Relaxed structures from a DFT study of interstitial F next to interstitial H in SiO2 (P3221)

They can include metastable forms and reference structures, such as a clean host or a free molecule. Learned potentials proposed many of the starting structures, and made any amorphous part.

A periodic cell (FHO96Si48, charge +1, net moment 1 μB), relaxed in HSE06:
146
Lattice="-12.4556 4.3147 0 -2.4911 -12.9442 0 7.4733 4.3147 10.9336" pbc="T T T"
Si -6.117 -10.638 0.022
Si -8.639 -6.366 0.025
Si -6.165 -2.057 0.01
Si -8.624 2.248 0.01
O -12.237 -6.288 0.642
O -4.688 -10.341 0.742
O -2.277 -6.127 0.741
O -9.759 -1.817 0.721
O -4.742 -1.796 0.718
O -12.232 2.45 0.683
O -7.199 2.514 0.7
O -7.248 -6.058 0.773
O -9.724 -6.875 1.108
O -4.764 -6.847 1.102
O -12.253 -2.59 1.101
O -2.258 -2.627 1.079
O -7.249 -2.508 1.114
O -9.714 1.848 1.118
O -4.691 1.843 1.137
O -2.14 -10.307 1.47
H -1.836 -9.404 1.78
Si -11.148 -6.629 1.803
Si -1.193 -6.589 1.83
Si -8.667 -2.251 1.829
Si -3.634 -2.221 1.807
Si -11.154 2.051 1.812
Si -6.132 2.069 1.829
Si -6.155 -6.539 1.858
Si -3.739 -10.6 1.993
O -1.716 -7.989 2.536
O -9.153 -3.609 2.545
O -11.592 0.666 2.51
O -6.614 0.702 2.53
O -11.625 -7.965 2.555
O -6.647 -7.89 2.58
O -4.13 -3.504 2.636
O -1.455 0.874 2.571
O -11.059 -5.402 2.846
O -3.365 -0.967 2.788
O -8.514 -1.081 2.928
O 1.398 -1.085 2.917
O -6.021 3.231 2.937
O -1.019 -5.462 2.959
O -5.943 -5.386 2.965
O -3.791 -9.479 3.14
Si -10.12 -4.328 3.612
Si -0.072 -4.333 3.63
Si -7.582 0.026 3.634
Si -2.454 0.078 3.591
Si -7.589 -8.617 3.669
Si -5.103 -4.224 3.692
Si -10.114 4.314 3.654
Si -2.671 -8.494 3.781
O -11.09 -3.252 4.323
O -6.122 -3.154 4.329
O -1.007 -3.213 4.309
O -8.536 1.139 4.303
O -3.424 1.143 4.307
O 1.416 1.152 4.31
O -8.552 -7.546 4.385
O -3.433 -7.249 4.386
O -9.203 -5.038 4.732
O -1.526 -0.659 4.672
O -1.751 -9.294 4.817
O 0.853 -5.022 4.752
O -6.667 -0.64 4.79
O -9.22 3.623 4.799
O -4.162 3.624 4.779
O -4.204 -4.824 4.897
Si 1.278 -6.41 5.447
Si -1.086 -2.027 5.397
Si -8.7 -6.372 5.476
Si -6.194 -2.018 5.472
Si -8.657 2.262 5.454
Si -3.653 2.256 5.455
Si 1.272 2.264 5.474
Si -3.667 -6.18 5.564
O -9.746 -1.891 6.147
O 0.333 -1.804 6.116
O -7.211 2.536 6.11
O -7.274 -6.099 6.187
O -4.74 -1.82 6.151
O -2.264 2.545 6.215
O 2.697 2.535 6.163
O -2.28 -5.931 6.327
O -2.184 -2.418 6.506
O -4.744 1.716 6.514
O -4.753 -6.799 6.579
O 0.188 -6.831 6.556
O 2.793 -2.551 6.615
O -7.23 -2.484 6.613
O 0.217 1.765 6.582
O -7.267 6.138 6.607
Si -3.605 -2.239 7.208
Si -6.158 2.031 7.222
Si -6.188 -6.577 7.27
Si -1.182 -6.539 7.345
Si -8.678 -2.274 7.285
Si 1.353 -2.265 7.278
Si -1.193 2.045 7.311
Si 3.761 2.097 7.297
O -3.951 -3.694 7.87
O -6.687 0.683 7.933
O -1.703 -7.923 7.982
O -9.095 -3.638 8.034
O 0.833 -3.621 7.976
O -1.688 0.673 7.995
O 3.295 0.737 8.016
O -4.132 5.012 8.006
O -5.987 3.176 8.34
O -5.988 -5.39 8.371
O 3.851 -5.393 8.368
O -3.53 -1.154 8.398
O 1.456 -1.103 8.392
O -1.037 3.186 8.437
O 3.877 3.287 8.382
O -0.97 -5.456 8.516
Si -4.888 -4.401 8.952
Si -7.62 -0.004 9.047
Si 2.381 -8.631 9.124
Si -0.048 -4.296 9.142
Si -2.609 -0.031 9.113
Si 2.375 0.005 9.116
Si -5.083 4.274 9.085
Si -0.104 4.306 9.12
O -5.717 -2.999 9.402
O -0.989 -3.195 9.838
O 3.956 -3.227 9.83
O -3.567 1.052 9.82
O 1.429 1.086 9.841
O -6.043 5.361 9.775
O -1.049 5.405 9.831
O 1.518 -7.486 9.858
O -6.665 -0.773 10.111
O -4.107 -5.007 10.197
O -1.68 -0.705 10.243
O 3.321 -0.701 10.219
O 5.756 3.538 10.22
O -4.177 3.574 10.22
O 0.851 3.628 10.226
O 0.916 -4.946 10.259
F -7.086 -3.449 10.929
Si -6.212 -2.088 10.903
Si 3.786 -2.063 10.932
Si -3.694 2.214 10.932
Si 6.275 2.181 10.907

A periodic cell (FHO96Si48), relaxed in HSE06:
146
Lattice="-12.4556 4.3147 0 -2.4911 -12.9442 0 7.4733 4.3147 10.9336" pbc="T T T"
Si -6.296 -10.694 0.012
Si -8.695 -6.356 0.02
Si -3.663 -6.371 0.039
Si -1.232 -2.141 0.013
Si -6.197 -2.03 0.026
Si -13.57 -6.955 0.243
O -2.56 -10.804 0.74
O -7.251 -6.1 0.682
O -9.734 -1.874 0.661
O -7.336 2.606 0.712
O -2.27 -6.086 0.796
O -4.802 -1.709 0.754
O -5.039 -10.279 0.91
O -12.288 -6.19 0.869
O 0.092 -1.932 0.879
F -13.477 -8.377 0.962
O -2.386 -2.659 1.002
O -4.932 1.667 1
O -9.809 1.856 1.016
O -4.768 -6.843 1.113
O -12.236 -2.532 1.119
O -9.738 -6.788 1.17
O -7.255 -2.496 1.151
Si -3.787 -10.781 1.77
Si -6.195 -6.572 1.809
Si -8.694 -2.274 1.83
Si -3.715 -2.264 1.806
Si -6.279 2.043 1.787
Si -11.14 -6.592 1.941
Si -1.175 -6.57 1.875
Si -11.155 2.028 1.874
O -1.602 0.716 2.423
O -6.704 -7.931 2.497
O -9.156 -3.64 2.542
O -4.244 -3.596 2.53
O -6.815 0.703 2.494
O -1.636 -7.936 2.581
O -11.493 0.611 2.576
O -11.511 -7.962 2.703
O -6.069 -5.428 2.939
O -8.636 -1.109 2.946
O -3.425 -1.123 2.904
O -6.026 3.166 2.913
O -3.508 -9.746 2.966
O -11.036 -5.394 3.016
O -0.98 -5.429 2.994
O 1.501 -1.203 3.056
Si -7.604 -8.658 3.616
Si -7.689 -0.005 3.643
Si -2.499 0.012 3.568
Si -2.59 -8.636 3.673
Si -10.054 -4.316 3.698
Si -5.14 -4.322 3.65
Si -0.021 -4.334 3.685
Si -10.068 4.284 3.717
O -8.563 -7.591 4.35
O -3.562 -7.538 4.336
O -0.954 -3.187 4.326
O -3.459 1.099 4.276
O 1.422 1.107 4.338
O -6.078 -3.243 4.387
O -8.602 1.087 4.396
O -10.927 -3.198 4.456
O -4.165 -5.014 4.734
O -6.702 -0.707 4.709
O -1.532 -0.647 4.679
O -4.139 3.605 4.707
O -1.677 -9.323 4.812
O -9.093 -5.042 4.765
O 0.868 -5.005 4.85
O -9.207 3.625 4.907
Si -3.66 -6.37 5.439
Si -1.097 -2.011 5.418
Si -3.638 2.242 5.398
Si -8.651 -6.424 5.459
Si -6.176 -2.035 5.451
Si -8.677 2.243 5.521
Si 1.306 2.241 5.483
Si 1.363 -6.357 5.569
O -7.204 -6.199 6.121
O -2.211 -6.13 6.097
O -4.726 -1.728 6.089
O -7.205 2.545 6.099
O -2.232 2.514 6.133
O 0.305 -1.773 6.174
O 2.732 2.493 6.188
O -9.696 -1.752 6.32
O -2.217 -2.432 6.499
O -4.72 1.764 6.498
O -4.693 -6.821 6.591
O -7.192 -2.47 6.622
O 0.243 1.768 6.605
O -7.223 6.102 6.597
O 0.268 -6.824 6.656
O 2.778 -2.55 6.698
Si -3.654 -2.227 7.188
Si -6.134 2.077 7.201
Si -6.135 -6.581 7.26
Si -1.193 -6.554 7.274
Si 1.325 -2.242 7.333
Si -1.188 2.07 7.277
Si 3.813 2.068 7.308
Si -8.588 -2.244 7.389
O -4.129 -3.632 7.814
O -6.681 0.73 7.886
O -1.677 -7.906 8
O 0.778 -3.578 8.041
O -1.707 0.736 8.018
O -4.084 5.009 8.008
O -9.052 -3.633 8.055
O 3.336 0.725 8.055
O -6.054 -5.369 8.32
O -1.142 -5.35 8.345
O -5.973 3.215 8.329
O -3.537 -1.121 8.363
O 1.445 -1.068 8.431
O -1.071 3.247 8.367
O 3.961 3.254 8.393
O 4.053 -5.454 8.554
Si -5.062 -4.275 8.962
Si 2.43 -8.633 9.142
Si -0.204 -4.288 9.105
Si -2.628 -0.015 9.099
Si -7.484 0.057 9.108
Si -5.052 4.301 9.08
Si -0.135 4.335 9.096
Si 2.393 0.016 9.152
O -5.93 -3.083 9.631
O -1.139 -3.195 9.83
O -3.655 1.012 9.827
O -5.996 5.389 9.787
O -1.073 5.429 9.802
O 1.529 -7.507 9.852
O 4.01 -3.213 9.865
O 1.453 1.103 9.877
H -5.452 -0.131 9.995
O -4.13 -4.98 10.071
O -6.334 -0.492 10.137
O 0.682 -5.039 10.212
O -1.704 -0.68 10.235
O 3.332 -0.703 10.247
O -4.148 3.571 10.197
O 0.776 3.617 10.213
O 5.818 3.568 10.258
Si -3.701 2.214 10.926
Si -1.239 6.625 10.869

A periodic cell (FHO96Si48, charge -2), relaxed in HSE06:
146
Lattice="-12.4556 4.3147 0 -2.4911 -12.9442 0 7.4733 4.3147 10.9336" pbc="T T T"
Si -8.675 -6.387 0.004
Si -6.11 -2.102 0.038
Si -11.155 -2.044 0.015
Si -8.638 2.239 0.028
Si -1.36 -2.13 0.138
O -4.784 -10.393 0.725
O -2.259 -6.175 0.66
O -12.283 -6.054 0.698
O -9.728 -1.771 0.708
O -12.305 2.539 0.675
O -7.277 -6.133 0.759
O -4.729 -1.96 0.832
O -7.256 2.508 0.798
O -2.266 -11.177 1.114
O -9.791 -6.83 1.078
O -4.761 -6.797 1.113
O -7.249 -2.563 1.092
O -12.217 -2.495 1.144
O -9.788 1.808 1.072
O -4.739 1.757 1.07
O -2.193 -2.756 1.412
Si -3.705 -10.894 1.787
Si -6.177 -6.589 1.846
Si -1.209 -6.569 1.811
Si -11.206 -6.54 1.794
Si -8.655 -2.265 1.807
Si -6.114 2.019 1.828
Si -11.22 2.092 1.763
Si -3.645 -2.343 1.962
O -6.609 -7.972 2.544
O -11.679 -7.911 2.493
O -1.659 -7.927 2.545
O -9.168 -3.622 2.498
O 0.761 -3.59 2.472
O -6.6 0.656 2.544
O -1.69 0.714 2.549
O -4.18 -3.648 2.745
O -3.523 -9.739 2.913
O -11.045 -5.395 2.916
O -1.145 -5.374 2.887
O -8.495 -1.113 2.921
O 1.409 -1.082 2.902
O -6.065 -5.449 2.978
O -3.546 -1.109 3.01
O -5.968 3.161 2.964
Si -2.597 -8.652 3.641
Si -10.085 -4.313 3.635
Si -0.188 -4.277 3.574
Si -7.552 -0.029 3.647
Si -10.089 4.311 3.619
Si -7.557 -8.649 3.662
Si -2.603 0.015 3.665
Si -5.165 -4.376 3.773
O -8.509 -7.541 4.323
O -11.005 -3.203 4.343
O -1.092 -3.178 4.33
O -8.487 1.078 4.346
O -3.547 -7.563 4.352
O -3.531 1.103 4.412
O 1.47 1.087 4.385
O -6.135 -3.295 4.462
O 0.751 -4.995 4.65
O -9.122 -5.033 4.695
O -9.125 3.583 4.686
O -1.662 -9.343 4.754
O -6.62 -0.731 4.753
O -1.626 -0.646 4.772
O -4.143 3.625 4.806
O -4.281 -5.106 4.906
Si 1.312 -6.303 5.404
Si -8.642 2.248 5.442
Si -3.749 -6.489 5.54
Si -8.67 -6.383 5.455
Si -6.227 -2.088 5.53
Si -1.171 -2.028 5.453
Si -3.672 2.264 5.521
Si 1.344 2.26 5.492
O -9.707 -1.532 5.963
O -7.222 -6.135 6.122
O -4.781 -1.849 6.21
O 0.258 -1.808 6.156
O -7.227 2.525 6.161
O -2.26 2.539 6.246
O 2.73 2.563 6.216
O -2.34 -6.199 6.26
O 0.219 -6.733 6.508
O -7.284 6.065 6.492
O -4.833 -7.055 6.587
O -2.244 -2.463 6.569
O 2.741 -2.506 6.562
O -7.317 -2.449 6.637
O -4.753 1.805 6.629
O 0.237 1.785 6.571
Si -8.834 -2.19 7.186
Si -6.224 -6.593 7.302
Si -1.161 -6.573 7.303
Si 1.324 -2.253 7.285
Si -3.659 -2.234 7.296
Si -6.194 2.056 7.311
Si -1.15 2.077 7.322
Si 3.845 2.146 7.35
O 2.828 -7.796 7.573
O 0.838 -3.605 8.006
O -6.7 0.686 7.986
O -1.639 0.723 8.042
O 3.32 0.712 7.957
O -1.566 -7.941 8.053
O -4.031 -3.591 8.054
O -4.313 5.075 8.085
O -5.836 -5.422 8.319
O 3.781 -5.343 8.315
O -1.055 -5.382 8.384
O 1.458 -1.085 8.385
O -3.539 -1.043 8.377
O -6.085 3.191 8.444
O -0.955 3.219 8.439
O 4.01 3.228 8.463
F -8.467 -5.394 8.559
Si 2.766 -8.627 9.126
Si -4.998 -4.327 9.11
Si -0.089 -4.325 9.121
Si -7.68 -0.033 9.06
Si -2.593 0.017 9.128
Si 2.414 0.024 9.076
Si -5.203 4.321 9.192
Si -0.003 4.304 9.164
H 3.833 -7.688 9.675
O 1.467 -7.547 9.729
O -5.944 -3.253 9.828
O -1.035 -3.211 9.816
O 3.876 -3.231 9.802
O 1.462 1.091 9.819
O -3.541 1.09 9.858
O -0.968 5.386 9.869
O 6.277 0.941 10.032
O -4.075 -5.024 10.232
O 0.806 -5.023 10.245
O -6.743 -0.766 10.153
O -1.662 -0.702 10.227
O 3.326 -0.699 10.199
O -4.164 3.606 10.211
O 0.904 3.602 10.295
O 5.261 3.426 10.644
Si 1.329 -6.46 10.843
Si -6.217 -2.091 10.899
Si 3.777 -2.068 10.906

A periodic cell (FHO96Si48, charge +1, net moment 1 μB), relaxed in DD-r2SCAN (41.7% exact exchange):
146
Lattice="-12.2604 4.2471 0 -2.4521 -12.7414 0 7.3562 4.2471 10.7833" pbc="T T T"
Si -6.017 -10.455 0.004
Si -8.509 -6.262 0.012
Si -8.479 2.236 0.002
O -12.027 -6.214 0.592
O -11.997 2.4 0.626
O -7.043 2.474 0.648
O -4.575 -10.176 0.674
O -2.201 -6.056 0.682
O -7.101 -5.988 0.711
O -9.568 -1.811 0.659
O -4.624 -1.772 0.655
O -9.545 -6.788 1.117
O -4.65 -6.754 1.123
O -12.024 -2.564 1.133
O -2.176 -2.591 1.106
O -7.091 -2.48 1.125
O -9.517 1.817 1.134
O -4.575 1.805 1.148
O -2.076 -10.199 1.488
H -1.775 -9.309 1.802
Si -10.979 -6.564 1.77
Si -6.061 -6.48 1.824
Si -1.174 -6.51 1.811
Si -8.523 -2.254 1.792
Si -3.577 -2.227 1.775
Si -10.97 1.986 1.778
Si -6.027 2 1.796
Si -3.682 -10.476 1.942
O -11.425 0.6 2.432
O -6.54 0.633 2.444
O -11.479 -7.894 2.487
O -1.722 -7.885 2.505
O -6.575 -7.836 2.493
O -9.033 -3.612 2.461
O -4.113 -3.526 2.525
O -1.484 0.801 2.476
O -10.926 -5.364 2.829
O -3.361 -1.024 2.811
O -1.047 -5.397 2.943
O -8.414 -1.117 2.913
O 1.338 -1.12 2.908
O -5.958 3.117 2.938
O -5.905 -5.365 2.961
O -3.76 -9.388 3.1
Si -2.461 0.066 3.537
Si -7.505 -8.498 3.614
Si -9.998 -4.27 3.551
Si -0.103 -4.263 3.572
Si -5.063 -4.183 3.624
Si -7.492 0.007 3.573
Si -9.993 4.228 3.607
Si -2.683 -8.375 3.734
O -10.948 -3.164 4.21
O -6.052 -3.085 4.226
O -1.008 -3.107 4.196
O -8.429 1.138 4.205
O 1.353 1.146 4.223
O -3.414 1.161 4.199
O -8.45 -7.395 4.273
O -3.468 -7.143 4.305
O -9.098 -4.927 4.7
O 0.797 -4.911 4.722
O -6.582 -0.609 4.744
O -1.531 -0.595 4.65
O -1.767 -9.134 4.788
O -4.158 -4.728 4.834
O -9.101 3.585 4.765
O -4.129 3.604 4.755
Si -1.05 -1.964 5.313
Si -8.56 -6.26 5.392
Si 1.267 -6.296 5.361
Si -6.085 -1.983 5.387
Si -8.513 2.229 5.374
Si -3.591 2.235 5.375
Si 1.251 2.231 5.4
Si -3.606 -6.072 5.481
O -9.546 -1.867 6.003
O -4.621 -1.813 6.021
O 0.381 -1.768 5.985
O -7.059 2.479 5.986
O 2.692 2.482 6.031
O -7.122 -6.01 6.057
O -2.182 2.495 6.081
O -2.18 -5.866 6.154
O -2.09 -2.387 6.447
O 0.244 -6.748 6.506
O -7.077 -2.464 6.544
O -4.626 1.677 6.461
O 0.254 1.719 6.539
O -7.113 6.025 6.545
O -4.631 -6.66 6.557
O 2.79 -2.532 6.553
Si -3.527 -2.254 7.095
Si -6.054 1.965 7.12
Si -6.089 -6.48 7.178
Si -1.153 -6.476 7.224
Si -8.535 -2.275 7.168
Si 1.34 -2.264 7.17
Si -1.174 1.979 7.211
Si 3.707 2.026 7.186
O -3.878 -3.715 7.699
O -1.711 -7.849 7.82
O 0.78 -3.616 7.812
O -6.604 0.622 7.791
O -1.708 0.614 7.847
O -8.985 -3.636 7.873
O 3.216 0.664 7.856
O -4.088 4.905 7.874
O 3.764 -5.362 8.274
O -5.946 -5.309 8.289
O -3.508 -1.208 8.311
O 1.405 -1.145 8.313
O -5.925 3.086 8.252
O 3.779 3.18 8.294
O -1 -5.418 8.412
O -1.062 3.092 8.354
Si -4.819 -4.335 8.807
Si -7.538 -0.015 8.917
Si 2.307 -8.508 8.988
Si -0.094 -4.241 8.996
Si -2.616 -0.051 8.982
Si 2.305 -0.008 8.985
Si -5.037 4.202 8.96
Si -0.14 4.233 8.984
O -5.623 -2.894 9.204
O -1.023 -3.12 9.646
O 3.847 -3.145 9.642
O -3.566 1.048 9.648
O -5.988 5.305 9.603
O -1.062 5.362 9.649
O 1.457 -7.336 9.668
O 1.374 1.103 9.654
O -6.606 -0.733 10.017
O -4.068 -4.886 10.082
O 0.858 -4.837 10.136
O -1.695 -0.668 10.134
O 3.237 -0.656 10.117
O -4.149 3.539 10.115
O 5.626 3.512 10.115
O 0.806 3.607 10.111
F -7.003 -3.389 10.729
Si -6.131 -2.056 10.754
Si 3.728 -2.022 10.775
Si -3.64 2.18 10.78
Si 1.296 2.238 10.78
Si 6.182 2.162 10.753

A periodic cell (FHO96Si48), relaxed in DD-r2SCAN (41.7% exact exchange):
146
Lattice="-12.2604 4.2471 0 -2.4521 -12.7414 0 7.3562 4.2471 10.7833" pbc="T T T"
Si -6.195 -10.509 0.012
Si -3.58 -6.26 0.039
Si -8.535 -6.232 0.014
Si -1.194 -2.095 0.002
Si -6.08 -1.983 0.019
Si -13.329 -6.818 0.233
O -7.07 -6.011 0.612
O -9.533 -1.841 0.611
O -7.138 2.551 0.634
O -2.171 -5.98 0.739
O -4.661 -1.702 0.687
O -2.466 -10.588 0.797
O -4.914 -10.088 0.843
O -12.016 -6.104 0.816
O -12.084 2.33 0.771
F -13.247 -8.23 0.949
O -4.632 -6.736 1.147
O -2.271 -2.62 1.054
O -11.988 -2.517 1.139
O -4.786 1.619 1.052
O -9.569 1.835 1.058
O -9.506 -6.677 1.204
O -7.09 -2.445 1.173
Si -3.727 -10.613 1.754
Si -6.079 -6.492 1.777
Si -1.136 -6.494 1.846
Si -8.543 -2.255 1.802
Si -3.636 -2.257 1.782
Si -10.951 1.982 1.834
Si -6.161 1.984 1.764
Si -10.924 -6.512 1.923
O -1.614 0.677 2.348
O -6.621 -7.846 2.42
O -6.741 0.655 2.425
O -1.651 -7.852 2.5
O -9.025 -3.621 2.471
O -4.197 -3.587 2.455
O -11.329 0.575 2.506
O -11.314 -7.882 2.647
O -6.01 -5.376 2.924
O -8.532 -1.128 2.939
O -3.41 -1.139 2.902
O -5.967 3.085 2.906
O -3.506 -9.625 2.986
O -0.971 -5.388 2.986
O -10.874 -5.345 3.017
O 1.447 -1.195 3.021
Si -2.497 0.017 3.514
Si -7.519 -8.514 3.561
Si -2.588 -8.492 3.624
Si -5.097 -4.25 3.594
Si -0.04 -4.26 3.63
Si -7.609 0.001 3.594
Si -9.916 -4.237 3.65
Si -9.931 4.223 3.659
O -8.458 -7.417 4.245
O -3.539 -7.368 4.237
O -0.97 -3.099 4.217
O -3.44 1.125 4.177
O 1.385 1.145 4.218
O -6.015 -3.134 4.271
O -8.513 1.117 4.293
O -10.779 -3.093 4.352
O -1.538 -0.594 4.643
O -4.147 -4.889 4.713
O -6.638 -0.643 4.692
O -4.109 3.595 4.679
O -1.675 -9.125 4.777
O -8.97 -4.907 4.75
O 0.837 -4.87 4.822
O -9.111 3.604 4.884
Si -1.081 -1.961 5.334
Si -3.58 2.233 5.322
Si -8.507 -6.295 5.385
Si -3.605 -6.241 5.366
Si -6.079 -1.975 5.372
Si -8.552 2.226 5.449
Si 1.296 2.235 5.391
Si 1.35 -6.224 5.492
O -7.051 -6.102 6.005
O -2.146 -6.023 5.974
O -4.623 -1.689 5.973
O -7.073 2.497 5.99
O -2.164 2.481 6.016
O 0.329 -1.754 6.055
O 2.729 2.459 6.06
O -9.506 -1.718 6.21
O -2.157 -2.405 6.433
O -4.616 1.734 6.438
O -4.582 -6.726 6.537
O 0.277 1.734 6.524
O -7.072 5.999 6.538
O 0.293 -6.711 6.591
O 2.759 -2.527 6.637
O -7.041 -2.45 6.558
Si -3.598 -2.214 7.086
Si -6.041 2.006 7.102
Si -6.034 -6.516 7.163
Si -1.178 -6.477 7.164
Si 1.298 -2.246 7.231
Si -1.16 2.004 7.164
Si 3.756 2.005 7.202
Si -8.443 -2.244 7.29
O -4.108 -3.615 7.662
O -6.6 0.654 7.738
O -1.684 -7.835 7.833
O -1.699 0.662 7.847
O -8.941 -3.63 7.903
O 0.727 -3.582 7.89
O 3.244 0.66 7.894
O -4.058 4.868 7.853
O -5.983 -5.345 8.253
O -1.177 -5.318 8.267
O -3.506 -1.151 8.287
O -5.919 3.099 8.263
O -1.075 3.131 8.293
O 3.862 3.15 8.317
O 1.382 -1.108 8.352
O 3.981 -5.432 8.485
Si -5.009 -4.222 8.836
Si 2.355 -8.507 9.015
Si -0.253 -4.23 8.978
Si -7.374 0.025 8.988
Si -2.604 -0.021 8.966
Si 2.321 -0.002 9.02
Si -5.016 4.219 8.955
Si -0.157 4.252 8.962
O -5.868 -3.031 9.483
O -1.161 -3.1 9.649
O -3.61 1.038 9.646
O -5.953 5.334 9.599
O -1.085 5.364 9.625
O 1.471 -7.352 9.67
O 3.946 -3.158 9.715
O 1.398 1.106 9.705
H -5.341 -0.117 9.854
O -4.063 -4.868 9.951
O -6.212 -0.477 10.009
O 0.607 -4.931 10.119
O 3.261 -0.674 10.126
O -1.692 -0.624 10.129
O -4.121 3.553 10.102
O 0.759 3.598 10.097
O 5.694 3.545 10.155
Si -1.186 6.536 10.71
Si -3.628 2.197 10.773

A periodic cell (FHO96Si48, charge -2), relaxed in DD-r2SCAN (41.7% exact exchange):
146
Lattice="-12.2604 4.2471 0 -2.4521 -12.7414 0 7.3562 4.2471 10.7833" pbc="T T T"
Si -8.527 -6.259 0
Si -10.969 -1.982 0.004
Si -6.008 -2.039 0.035
Si -8.482 2.24 0.024
Si -1.329 -2.069 0.124
O -2.172 -6.06 0.609
O -12.049 -5.947 0.644
O -9.53 -1.73 0.648
O -12.07 2.496 0.614
O -4.659 -10.213 0.673
O -7.111 -6.032 0.699
O -7.081 2.471 0.741
O -4.618 -1.919 0.786
O -2.187 -11.012 1.111
O -9.592 -6.711 1.103
O -4.632 -6.684 1.127
O -7.096 -2.528 1.112
O -4.606 1.722 1.096
O -9.585 1.795 1.094
O -11.978 -2.447 1.158
O -2.123 -2.689 1.408
Si -11.033 2.047 1.73
Si -3.629 -10.745 1.752
Si -11.024 -6.452 1.764
Si -6.061 -6.503 1.811
Si -1.173 -6.478 1.781
Si -8.515 -2.247 1.773
Si -5.997 1.967 1.805
Si -3.58 -2.319 1.933
O -11.523 -7.823 2.414
O -9.066 -3.6 2.411
O 0.73 -3.567 2.393
O -6.52 -7.885 2.462
O -1.651 -7.838 2.464
O -6.521 0.61 2.473
O -1.685 0.664 2.468
O -4.13 -3.633 2.662
O -3.48 -9.63 2.905
O -10.912 -5.345 2.913
O -1.145 -5.321 2.883
O -8.392 -1.132 2.911
O 1.348 -1.09 2.889
O -6 -5.399 2.965
O -3.515 -1.124 3.008
O -5.892 3.079 2.958
Si -0.209 -4.195 3.521
Si -7.457 -8.504 3.604
Si -2.583 -8.507 3.582
Si -9.966 -4.236 3.576
Si -7.469 -0.022 3.594
Si -2.588 0.025 3.609
Si -9.966 4.255 3.563
Si -5.114 -4.301 3.715
O -8.383 -7.366 4.218
O -3.526 -7.394 4.232
O -10.87 -3.1 4.232
O -1.097 -3.07 4.226
O -8.392 1.109 4.238
O -3.504 1.139 4.303
O 1.418 1.131 4.278
O -6.064 -3.189 4.352
O 0.72 -4.851 4.627
O -1.668 -9.136 4.732
O -9.006 -4.9 4.656
O -6.551 -0.665 4.73
O -1.623 -0.577 4.74
O -9.018 3.576 4.657
O -4.096 3.623 4.772
O -4.249 -4.981 4.874
Si 1.295 -6.171 5.322
Si -3.693 -6.366 5.45
Si -8.521 -6.245 5.372
Si -1.136 -1.957 5.372
Si -8.501 2.242 5.361
Si -3.601 2.262 5.438
Si 1.332 2.263 5.413
Si -6.123 -2.025 5.452
O -9.516 -1.513 5.846
O -7.077 -6.003 6.018
O 0.304 -1.763 6.031
O -7.07 2.489 6.029
O -2.276 -6.1 6.13
O -4.666 -1.811 6.083
O -2.175 2.508 6.114
O 2.733 2.545 6.087
O 0.249 -6.615 6.444
O -7.126 5.968 6.425
O -4.733 -6.958 6.506
O 2.743 -2.466 6.508
O -2.159 -2.413 6.509
O 0.284 1.764 6.521
O -7.166 -2.412 6.581
O -4.633 1.784 6.566
Si -8.689 -2.171 7.082
Si -6.124 -6.513 7.199
Si -1.141 -6.491 7.195
Si -3.589 -2.222 7.187
Si 1.315 -2.233 7.183
Si -6.088 2.001 7.199
Si -1.122 2.025 7.218
Si 3.796 2.102 7.24
O 2.776 -7.705 7.429
O -6.614 0.631 7.822
O 3.241 0.679 7.806
O -1.569 -7.862 7.898
O -3.984 -3.594 7.877
O 0.793 -3.581 7.856
O -1.645 0.669 7.878
O -4.3 4.953 7.914
O 3.675 -5.271 8.214
O -5.745 -5.408 8.271
O -1.074 -5.337 8.302
O -3.512 -1.079 8.305
O 1.413 -1.098 8.305
O -6.029 3.091 8.362
O -0.975 3.129 8.364
O 3.94 3.149 8.375
F -8.327 -5.31 8.451
Si -7.592 -0.021 8.921
Si 2.349 0.037 8.948
Si 2.711 -8.48 8.989
Si -4.929 -4.26 8.979
Si -0.121 -4.256 8.991
Si -2.582 0.017 8.996
Si -0.037 4.241 9.035
Si -5.166 4.251 9.057
H 3.78 -7.53 9.501
O 1.433 -7.391 9.559
O -5.857 -3.149 9.628
O -1.051 -3.122 9.644
O 3.798 -3.117 9.616
O 1.409 1.128 9.64
O -3.513 1.117 9.676
O -0.981 5.357 9.685
O 6.125 0.955 9.858
O -6.673 -0.71 10.04
O -4.014 -4.878 10.136
O 0.766 -4.911 10.132
O -1.655 -0.643 10.118
O 3.252 -0.628 10.095
O -4.126 3.598 10.097
O 0.856 3.596 10.194
O 5.192 3.428 10.517
Si 1.323 -6.335 10.691
Si -6.108 -2.032 10.732
Si 3.737 -1.997 10.749
